Relaxed surfaces of Ti3Co4Ga (R-3m)

Miller indices refer to the conventional cell with roughly a = 4.2 Å, c = 20.6 Å. A slab's termination, or an adsorbate's site, needn't be the most stable one. Unless it was free, the lattice is the bulk crystal's, which may come from another functional.

A (11-20) slab with O added as an adsorbate (20 Co, 5 Ga, 1 O and 15 Ti atoms, net moment 3.8 μB), relaxed in RPBE with the first 24 atoms held:
41
Lattice="7.2894 0 0 2.4298 6.9268 0 0 0 23.1171" pbc="T T F"
Ti 0 0 6.023
Ga 4.86 3.463 6.018
Ti 2.446 1.838 6.112
Ti 7.273 5.089 6.112
Co 4.895 0.807 6.313
Co 7.267 2.488 6.297
Co 2.452 4.439 6.297
Co 4.825 6.119 6.313
Ti 3.645 0 8.175
Co 1.195 0.839 8.187
Ti 6.057 1.803 8.198
Co 3.595 2.532 8.227
Ga 1.215 3.463 8.231
Co 6.124 4.395 8.227
Ti 3.663 5.123 8.198
Co 8.524 6.088 8.187
Ti 0 0 10.309
Co 4.867 0.814 10.309
Ti 2.431 1.796 10.309
Co 7.295 2.532 10.309
Ga 4.86 3.463 10.309
Co 2.424 4.394 10.309
Ti 7.288 5.131 10.309
Co 4.852 6.113 10.309
Co 3.596 2.532 12.348
Ti 3.639 0.014 12.434
Co 1.192 0.833 12.415
Ti 6.058 1.799 12.436
Ga 1.225 3.457 12.393
Co 6.134 4.368 12.402
Ti 3.646 5.129 12.405
Co 8.519 6.096 12.409
Co 4.86 0.81 14.277
Co 7.198 2.724 14.347
Co 2.465 4.458 14.302
Co 4.852 6.055 14.253
Ti 7.267 5.149 14.513
Ti 2.413 1.839 14.601
Ga 4.81 3.475 14.558
Ti 0.03 0.06 14.657
O 0.817 1.531 15.603

A (11-20) slab with H2O added as an adsorbate (20 Co, 5 Ga, 2 H, 1 O and 15 Ti atoms, net moment 12.6 μB), relaxed in r2SCAN with the first 24 atoms held:
43
Lattice="7.199 0 0 2.3997 6.8418 0 0 0 23.0127" pbc="T T F"
Ti 0 0 6.003
Ti 2.407 1.783 6.101
Ga 4.799 3.421 6.104
Ti 7.191 5.058 6.101
Co 7.192 2.458 6.21
Co 2.407 4.383 6.21
Co 4.832 0.822 6.252
Co 4.767 6.019 6.252
Co 1.189 0.83 8.139
Co 8.41 6.012 8.139
Ti 3.599 0 8.157
Ti 5.997 1.785 8.173
Co 3.576 2.508 8.18
Ga 1.2 3.421 8.182
Co 6.023 4.334 8.18
Ti 3.602 5.057 8.173
Ti 0 0 10.256
Co 4.806 0.817 10.256
Ti 2.398 1.786 10.256
Co 7.207 2.518 10.256
Ga 4.799 3.421 10.256
Co 2.392 4.324 10.256
Ti 7.201 5.056 10.256
Co 4.793 6.025 10.256
Ti 5.998 1.783 12.332
Co 3.577 2.506 12.34
Ga 1.208 3.402 12.334
Co 6.03 4.336 12.326
Ti 3.604 5.056 12.329
Ti 3.587 0.017 12.365
Co 1.187 0.823 12.364
Co 8.402 6.006 12.366
Co 4.851 0.811 14.263
Co 7.191 2.446 14.292
Co 2.419 4.368 14.284
Co 4.753 6.022 14.262
Ga 4.817 3.438 14.366
Ti 7.206 5.052 14.389
Ti 2.377 1.779 14.545
Ti 2.4 6.83 14.486
H 3.283 0.81 16.704
O 2.815 1.664 16.676
H 3.483 2.339 16.871

A (11-20) slab with NH3 added as an adsorbate (20 Co, 5 Ga, 3 H, 1 N and 15 Ti atoms, net moment 12.6 μB), relaxed in r2SCAN with the first 24 atoms held:
44
Lattice="7.199 0 0 2.3997 6.8418 0 0 0 23.0127" pbc="T T F"
Ti 0 0 6.003
Ti 2.407 1.783 6.101
Ga 4.799 3.421 6.104
Ti 7.191 5.058 6.101
Co 7.192 2.458 6.21
Co 2.407 4.383 6.21
Co 4.832 0.822 6.252
Co 4.767 6.019 6.252
Co 1.189 0.83 8.139
Co 8.41 6.012 8.139
Ti 3.599 0 8.157
Ti 5.997 1.785 8.173
Co 3.576 2.508 8.18
Ga 1.2 3.421 8.182
Co 6.023 4.334 8.18
Ti 3.602 5.057 8.173
Ti 0 0 10.256
Co 4.806 0.817 10.256
Ti 2.398 1.786 10.256
Co 7.207 2.518 10.256
Ga 4.799 3.421 10.256
Co 2.392 4.324 10.256
Ti 7.201 5.056 10.256
Co 4.793 6.025 10.256
Ti 5.994 1.788 12.331
Co 3.568 2.506 12.325
Ga 8.389 3.442 12.337
Co 6.019 4.334 12.336
Ti 3.601 5.057 12.331
Co 1.197 0.836 12.361
Co 8.413 6.02 12.36
Ti 6.013 6.824 12.364
Co 4.848 0.824 14.263
Co 7.186 2.473 14.294
Co 2.407 4.391 14.301
Co 4.753 6.021 14.256
Ti 2.397 1.789 14.384
Ga 4.781 3.409 14.368
Ti 7.201 0.007 14.469
Ti 7.211 5.073 14.561
N 6.962 4.979 16.77
H 5.982 4.865 17.01
H 7.48 4.181 17.126
H 7.309 5.824 17.21

A (0001) slab (8 Co, 2 Ga and 6 Ti atoms, net moment 4.4 μB), relaxed in r2SCAN with the first 6 atoms held:
16
Lattice="4.1563 0 0 -2.0782 3.5995 0 0 0 27.4761" pbc="T T F"
Co 0 2.4 11.591
Ti 0 0 12.568
Co 2.078 1.2 13.284
Ga 0 2.4 14.192
Co 0 0 15.099
Ti 2.078 1.2 15.816
Ga 0 0 7.558
Co 2.078 1.2 8.425
Ti 0 2.4 8.864
Co 0 0 10.026
Ti 2.078 1.2 10.753
Co 0 2.4 16.789
Ti 0 0 17.638
Co 2.078 1.2 18.435
Ti 0 2.4 19.33
Co 0 0 19.96

A (01-15) slab (32 Co, 8 Ga and 24 Ti atoms, net moment 21 μB), relaxed in r2SCAN:
64
Lattice="8.3127 0 0 2.0782 9.0994 0 0 0 25.5257" pbc="T T F"
Ti 8.312 0.084 7.447
Co 3.983 7.677 7.911
Co 8.486 7.671 7.909
Ti 6.223 6.139 8.036
Ti 2.084 6.188 8.006
Co 4.184 4.77 8.539
Co 8.297 4.788 8.543
Ga 2.041 3.338 8.679
Ga 6.27 3.333 8.68
Co 8.307 1.852 9.068
Co 4.149 2.082 9.148
Ti 2.139 0.588 9.381
Ti 6.172 0.575 9.387
Co 6.233 8.096 9.647
Co 2.075 8.178 9.706
Ti 4.146 6.722 10.041
Ti 8.321 6.717 10.038
Co 2.073 5.315 10.426
Co 6.239 5.321 10.394
Ti 4.156 3.789 10.708
Ti 8.314 3.78 10.693
Co 2.074 2.444 11.126
Co 6.242 2.445 11.118
Ga 4.154 0.982 11.404
Ga 8.316 0.983 11.411
Co 4.156 8.633 11.701
Co 8.311 8.636 11.693
Ti 2.078 7.29 12.144
Ti 6.234 7.297 12.116
Co 4.158 5.777 12.4
Co 8.311 5.766 12.397
Ti 2.076 4.352 12.766
Ti 6.236 4.354 12.76
Co 4.155 2.93 13.126
Co 8.314 2.941 13.129
Ti 2.079 1.41 13.41
Ti 6.234 1.417 13.382
Co 4.157 0.073 13.824
Co 8.314 0.07 13.832
Ga 4.159 7.724 14.121
Ga 8.31 7.723 14.115
Co 2.07 6.262 14.407
Co 6.239 6.262 14.399
Ti 4.157 4.918 14.817
Ti 8.312 4.926 14.833
Co 2.074 3.385 15.132
Co 6.24 3.392 15.1
Ti 4.167 1.985 15.484
Ti 8.304 1.989 15.488
Co 6.237 0.529 15.82
Co 2.08 0.61 15.879
Ti 2.141 8.131 16.139
Ti 6.174 8.119 16.145
Co 4.164 6.625 16.377
Co 8.319 6.855 16.457
Ga 2.043 5.373 16.846
Ga 6.271 5.368 16.847
Co 4.129 3.937 16.987
Co 8.328 3.919 16.982
Ti 6.228 2.518 17.52
Ti 2.09 2.567 17.49
Co 4.33 1.029 17.615
Co 8.14 1.035 17.616
Ti 8.314 8.622 18.079

A (1 0 -1 16) slab (36 Co, 9 Ga and 27 Ti atoms, net moment 25.2 μB), relaxed in r2SCAN:
72
Lattice="4.1563 0 0 0 20.3801 0 0 0 24.53" pbc="T T F"
Ti 0 5.11 7.469
Ga 0 10.175 7.55
Ti 0 20.377 7.489
Co 0 12.713 7.569
Ti 0 15.384 7.618
Co 0 2.61 7.7
Co 0 7.695 7.709
Co 0 17.973 7.659
Ti 2.078 3.393 8.55
Ti 2.078 8.588 8.479
Co 2.078 5.959 8.647
Co 2.078 11.155 8.621
Ga 2.078 13.666 8.592
Co 2.078 0.848 8.683
Co 2.078 16.159 8.657
Ti 2.078 18.673 8.682
Co 0 4.333 9.811
Ti 0 6.859 9.824
Ti 0 11.998 9.762
Co 0 19.635 9.815
Ti 0 1.731 9.937
Co 0 9.389 9.925
Co 0 14.524 9.861
Ga 0 17.068 9.933
Co 2.078 2.619 11.017
Co 2.078 7.71 11.006
Ti 2.078 10.251 11.001
Ti 2.078 15.384 10.999
Ga 2.078 0.052 11.086
Ti 2.078 5.099 11.114
Co 2.078 12.806 11.095
Co 2.078 17.881 11.143
Co 0 5.999 12.198
Co 0 11.102 12.219
Ti 0 18.776 12.207
Co 0 0.891 12.332
Ga 0 3.445 12.265
Ti 0 8.495 12.323
Ti 0 13.635 12.265
Co 0 16.169 12.311
Ti 2.078 1.791 13.416
Ga 2.078 6.839 13.444
Co 2.078 9.389 13.387
Co 2.078 14.464 13.435
Co 2.078 4.272 13.513
Ti 2.078 11.887 13.531
Ti 2.078 17.019 13.529
Co 2.078 19.561 13.524
Ti 0 5.16 14.593
Ga 0 10.203 14.597
Co 0 17.882 14.605
Ti 0 0.031 14.706
Co 0 2.558 14.719
Co 0 7.635 14.715
Co 0 12.746 14.669
Ti 0 15.273 14.768
Co 2.078 6.042 15.847
Ti 2.078 8.598 15.848
Co 2.078 0.932 15.883
Co 2.078 11.111 15.873
Ga 2.078 13.605 15.938
Co 2.078 16.116 15.909
Ti 2.078 3.497 15.98
Ti 2.078 18.683 16.051
Co 0 4.281 16.83
Co 0 19.576 16.821
Co 0 9.298 16.871
Ti 0 11.887 16.912
Ti 0 6.894 17.041
Co 0 14.558 16.961
Ga 0 17.096 16.98
Ti 0 1.78 17.061

A (11-23) slab (48 Co, 12 Ga and 36 Ti atoms, net moment 32.5 μB), relaxed in r2SCAN:
96
Lattice="7.2504 0 0 2.3827 14.1995 0 0 0 26.6308" pbc="T T F"
Ga 4.877 12.6 7.527
Co 3.74 0.514 7.817
Co 4.848 7.577 7.806
Ti 4.778 2.835 7.923
Ti 5.928 9.976 7.906
Ti 6.086 0.167 8.237
Co 6.096 5.111 8.255
Ti 7.261 7.317 8.281
Co 7.227 12.187 8.272
Co 7.114 2.422 8.682
Co 8.274 9.532 8.734
Ti 2.463 11.711 8.795
Ti 1.315 4.66 8.853
Co 2.328 6.903 9.136
Co 3.559 13.963 9.105
Ga 2.391 2 9.288
Ga 3.552 9.107 9.309
Co 3.688 4.212 9.602
Co 4.842 11.299 9.64
Ti 4.751 6.497 9.814
Ti 5.983 13.612 9.859
Co 4.888 1.627 10.061
Co 6.052 8.72 10.092
Ti 6.066 3.872 10.316
Ti 7.247 10.954 10.344
Co 7.265 6.097 10.544
Co 8.464 13.192 10.527
Ti 7.351 1.205 10.822
Ti 8.539 8.302 10.837
Co 1.207 3.478 11.023
Co 2.386 10.578 11.032
Ga 2.441 5.683 11.329
Ga 3.624 12.783 11.323
Co 2.492 0.814 11.608
Co 3.682 7.908 11.622
Ti 3.574 3.052 11.794
Ti 4.748 10.14 11.814
Co 4.885 5.265 12.106
Co 6.072 12.363 12.114
Ti 4.877 0.402 12.327
Ti 6.056 7.493 12.319
Co 6.041 2.637 12.56
Co 7.225 9.73 12.58
Ti 7.365 4.847 12.83
Ti 8.551 11.948 12.834
Co 7.244 0.001 13.045
Co 8.427 7.099 13.057
Ga 1.248 2.226 13.31
Ga 2.429 9.323 13.321
Co 2.5 4.45 13.574
Co 3.683 11.548 13.585
Ti 3.561 6.703 13.801
Ti 4.758 13.801 13.796
Co 3.702 1.819 14.051
Co 4.886 8.912 14.071
Ti 4.871 4.056 14.311
Ti 6.05 11.147 14.303
Co 6.042 6.284 14.525
Co 7.237 13.385 14.517
Ti 6.179 1.409 14.817
Ti 7.353 8.498 14.836
Co 7.245 3.641 15.009
Co 8.435 10.735 15.023
Ga 1.235 5.866 15.301
Ga 2.435 12.966 15.308
Co 1.291 0.971 15.598
Co 2.469 8.072 15.608
Ti 2.388 3.247 15.794
Ti 3.576 10.345 15.809
Co 3.662 5.453 16.087
Co 4.846 12.557 16.104
Ti 3.68 0.596 16.287
Ti 4.86 7.678 16.315
Co 4.875 2.829 16.539
Co 6.039 9.922 16.57
Ti 6.176 5.052 16.817
Ti 7.326 12.137 16.772
Co 6.085 0.25 16.991
Co 7.239 7.337 17.029
Ga 7.374 2.442 17.322
Ga 8.536 9.55 17.343
Co 1.349 4.646 17.494
Co 2.5 11.786 17.526
Ti 2.362 6.889 17.777
Ti 3.596 14.038 17.836
Co 2.653 2.017 17.897
Co 3.813 9.127 17.949
Ti 3.666 4.232 18.35
Co 4.831 6.438 18.375
Ti 4.841 11.382 18.393
Co 6.083 13.562 18.359
Ti 4.999 1.573 18.725
Ti 6.149 8.714 18.708
Co 6.079 3.972 18.825
Co 7.187 11.035 18.814
Ga 8.432 13.149 19.103

A (10-10) slab (36 Co, 9 Ga and 27 Ti atoms, net moment 22 μB), relaxed in r2SCAN:
72
Lattice="4.1563 0 0 0 20.5253 0 0 0 24.2987" pbc="T T F"
Ti 0 0.047 7.338
Ti 0 5.069 7.427
Co 0 2.455 7.493
Co 0 7.759 7.53
Ga 0 10.306 7.494
Ti 0 15.522 7.491
Co 0 12.857 7.587
Co 0 18.11 7.649
Ti 2.078 1.831 8.449
Ti 2.078 6.899 8.447
Co 2.078 4.393 8.536
Ti 2.078 11.918 8.532
Ga 2.078 17.136 8.48
Co 2.078 19.722 8.488
Co 2.078 9.389 8.599
Co 2.078 14.525 8.589
Co 0 0.795 9.688
Co 0 6.02 9.727
Co 0 16.148 9.717
Ti 0 18.721 9.748
Ga 0 3.422 9.756
Ti 0 8.619 9.764
Ti 0 13.659 9.785
Co 0 11.168 9.852
Ti 2.078 0.001 10.884
Co 2.078 2.509 10.908
Ti 2.078 5.062 10.916
Co 2.078 7.647 10.952
Ga 2.078 10.255 10.981
Co 2.078 12.846 10.984
Ti 2.078 15.468 10.969
Co 2.078 17.997 10.961
Ti 0 1.792 12.095
Co 0 4.333 12.117
Ti 0 6.842 12.149
Ga 0 17.104 12.149
Co 0 19.713 12.123
Co 0 9.35 12.182
Ti 0 11.892 12.204
Co 0 14.496 12.176
Co 2.078 0.837 13.314
Ga 2.078 3.429 13.317
Co 2.078 6.036 13.346
Co 2.078 16.212 13.338
Ti 2.078 18.741 13.33
Ti 2.078 8.621 13.383
Co 2.078 11.174 13.391
Ti 2.078 13.682 13.414
Co 0 2.515 14.447
Ti 0 0.025 14.513
Ti 0 5.064 14.534
Ga 0 10.262 14.543
Co 0 7.664 14.572
Co 0 12.888 14.611
Ti 0 15.488 14.55
Co 0 18.061 14.582
Co 2.078 4.295 15.7
Co 2.078 19.684 15.71
Ti 2.078 1.766 15.766
Co 2.078 9.29 15.762
Ti 2.078 11.853 15.85
Co 2.078 14.486 15.811
Ga 2.078 17.073 15.819
Ti 2.078 6.784 15.851
Co 0 16.099 16.65
Co 0 0.827 16.712
Ga 0 3.377 16.805
Co 0 5.924 16.768
Co 0 11.229 16.806
Ti 0 18.687 16.807
Ti 0 8.615 16.872
Ti 0 13.636 16.961

A (12-38) slab (36 Co, 9 Ga and 27 Ti atoms, net moment 25 μB), relaxed in r2SCAN:
72
Lattice="8.3572 0 0 -4.1342 10.1899 0 0 0 24.3967" pbc="T T F"
Ti 4.144 1.684 7.449
Ti 4.262 6.785 7.419
Ti 0.106 1.709 7.537
Co 0.027 4.266 7.514
Ga 0.039 6.769 7.5
Co 0.071 9.289 7.579
Co 4.305 9.349 7.612
Co 4.262 4.337 7.669
Ti 2.159 10.15 8.423
Ti 2.078 5.084 8.504
Ga 2.155 0.007 8.596
Co 6.286 2.512 8.572
Co 2.166 2.576 8.622
Ti -1.965 5.117 8.605
Co -2.115 7.6 8.59
Co 2.202 7.663 8.622
Co 0.011 0.882 9.746
Co 4.233 0.896 9.771
Ga 0.055 3.421 9.83
Ti 4.222 3.439 9.788
Co 4.213 6.004 9.763
Ti 0.002 8.476 9.761
Ti 4.314 8.555 9.833
Co 0.096 5.955 9.886
Ti 2.069 1.688 10.983
Ti 6.379 1.73 10.992
Co 2.174 4.288 11.01
Co 6.29 4.254 10.967
Ga -2.023 6.82 11.004
Ti 2.158 6.812 10.979
Co 2.132 9.362 10.953
Co -1.963 9.382 11.053
Ga 0.044 0.018 12.198
Ti 4.223 0.018 12.198
Co 0.092 2.573 12.211
Co 4.208 2.554 12.173
Ti -0.006 5.079 12.177
Ti 4.318 5.147 12.219
Co 0.104 7.672 12.223
Co 4.22 7.653 12.185
Co 6.275 0.844 13.344
Co 2.18 0.864 13.444
Ti 2.154 3.414 13.418
Ga 6.334 3.406 13.393
Co 2.138 5.938 13.387
Co -1.978 5.972 13.43
Ti -2.067 8.496 13.405
Ti 2.243 8.538 13.413
Co 4.216 4.271 14.511
Ti -0.002 1.671 14.563
Ti 4.31 1.75 14.636
Co 0.099 4.222 14.634
Ti 0.09 6.787 14.609
Ga 4.257 6.805 14.566
Co 0.079 9.33 14.626
Co 4.301 9.344 14.65
Ga 6.291 0.029 15.801
Co 2.11 2.563 15.775
Co 6.427 2.626 15.807
Ti 6.277 5.109 15.792
Co -1.974 7.714 15.824
Co 2.146 7.65 15.775
Ti 2.234 5.142 15.893
Ti 2.153 0.076 15.974
Co 0.05 5.889 16.728
Co 0.007 0.877 16.785
Co 4.241 0.937 16.817
Ga 4.273 3.457 16.897
Co 4.285 5.96 16.882
Ti 0.168 8.542 16.948
Ti 4.206 8.517 16.86
Ti 0.05 3.441 16.978

A (02-21) slab (24 Co, 6 Ga and 18 Ti atoms, net moment 17.1 μB), relaxed in r2SCAN with the first 18 atoms held:
48
Lattice="4.1563 0 0 -2.0782 13.7361 0 0 0 25.2361" pbc="T T F"
Ti 0 1.371 10.715
Co 0 3.893 10.936
Ti 0 6.396 11.155
Co 0 8.9 11.375
Ti 0 11.422 11.596
Co 2.078 0.293 11.825
Ga 2.078 2.884 12.052
Co 2.078 5.475 12.279
Ti 2.078 8.082 12.507
Co 2.078 10.603 12.729
Ti 2.078 13.107 12.948
Co 0 1.875 13.168
Ti 0 4.397 13.389
Co 0 7.004 13.617
Ga 0 9.595 13.845
Co 0 12.185 14.072
Ti 2.078 1.056 14.3
Co 2.078 3.578 14.521
Co 2.078 4.218 7.618
Ti 2.078 6.732 7.621
Co 2.078 9.118 7.979
Ti 2.078 11.716 8.112
Co 0 0.686 8.423
Ga 0 3.218 8.501
Co 0 5.775 8.697
Ti 0 8.417 8.867
Co 0 10.967 9.163
Ti 0 13.465 9.312
Co 2.078 2.2 9.564
Ti 2.078 4.72 9.815
Co 2.078 7.289 10.016
Ga 2.078 9.895 10.301
Co 2.078 12.487 10.477
Ti 2.078 6.098 14.753
Co 2.078 8.597 14.899
Ti 2.078 11.141 15.191
Co 0 0.011 15.424
Ga 0 2.591 15.635
Co 0 5.152 15.865
Ti 0 7.741 16.149
Co 0 10.283 16.29
Ti 0 12.764 16.625
Co 2.078 1.51 16.672
Ti 2.078 4.004 16.884
Co 2.078 6.718 17.006
Ga 2.078 9.281 17.304
Co 2.078 11.864 17.491
Ti 0 0.831 17.738
